Relaxed surfaces of ScRh (Pm-3m)

Miller indices refer to the conventional cell with roughly a = 3.2 Å. A slab's termination, or an adsorbate's site, needn't be the most stable one. Unless it was free, the lattice is the bulk crystal's, which may come from another functional.

A (110) slab (4 Rh and 4 Sc atoms), relaxed in RPBE:
8
Lattice="3.2569 0 0 0 4.606 0 0 0 21.809" pbc="T T F"
Sc 0 0 7.415
Rh 1.628 2.303 7.603
Rh 1.628 0 9.713
Sc 0 2.303 9.74
Sc 0 0 12.069
Rh 1.628 2.303 12.096
Rh 1.628 0 14.206
Sc 0 2.303 14.394

A (110) slab with CO added as an adsorbate (1 C, 1 O, 8 Rh and 8 Sc atoms), relaxed in RPBE with the first 8 atoms held:
18
Lattice="3.2569 4.606 0 -3.2569 4.606 0 0 0 21.809" pbc="T T F"
Sc 0 0 6.165
Sc 0 4.606 6.165
Rh -1.628 2.303 6.353
Rh 1.628 2.303 6.353
Sc 0 2.303 8.49
Rh -1.628 4.606 8.463
Rh 1.628 4.606 8.463
Sc 0 6.909 8.49
Sc 0.027 4.609 10.782
Sc 3.23 4.609 10.782
Rh -1.629 2.364 10.879
Rh -1.629 6.851 10.883
Rh 1.629 4.615 12.912
Rh -1.629 4.618 13.145
Sc -0.001 2.31 13.153
Sc 0.001 6.915 13.153
C -1.637 4.594 15.014
O -1.639 4.58 16.186

A (110) slab with CO added as an adsorbate (1 C, 1 O, 8 Rh and 8 Sc atoms), relaxed in RPBE with the first 8 atoms held:
18
Lattice="3.2569 4.606 0 -3.2569 4.606 0 0 0 21.809" pbc="T T F"
Sc 0 0 6.165
Sc 0 4.606 6.165
Rh -1.628 2.303 6.353
Rh 1.628 2.303 6.353
Sc 0 2.303 8.49
Rh -1.628 4.606 8.463
Rh 1.628 4.606 8.463
Sc 0 6.909 8.49
Sc 0 0 10.791
Sc 0 4.606 10.758
Rh -1.628 2.303 10.883
Rh 1.629 2.303 10.883
Rh -1.827 4.606 13.034
Rh 1.826 4.606 13.034
Sc 0 2.465 13.173
Sc 0 6.747 13.173
C 0 0 14.531
O 0 0 15.727
